Relaxed surfaces of CdAlSbSe (Pmn21)

Miller indices refer to the conventional cell with roughly a = 4.3 Å, b = 8.7 Å, c = 6.1 Å. A slab's termination, or an adsorbate's site, needn't be the most stable one. Unless it was free, the lattice is the bulk crystal's, which may come from another functional.

A (010) slab (4 Al, 4 Cd, 4 Sb and 4 Se atoms), relaxed in r2SCAN:
16
Lattice="4.3475 0 0 0 6.1774 0 0 0 29.4593" pbc="T T F"
Se 0 1.336 7.099
Cd 2.174 2.705 7.747
Al 0 0.214 9.224
Sb 2.174 4.88 9.423
Sb 0 1.765 11.415
Al 2.174 3.293 11.568
Cd 0 6.123 13.505
Se 2.174 4.515 13.665
Se 0 1.426 15.795
Cd 2.174 3.034 15.954
Al 0 0.204 17.891
Sb 2.174 4.854 18.044
Sb 0 1.792 20.037
Al 2.174 3.302 20.235
Cd 0 5.794 21.712
Se 2.174 4.425 22.361
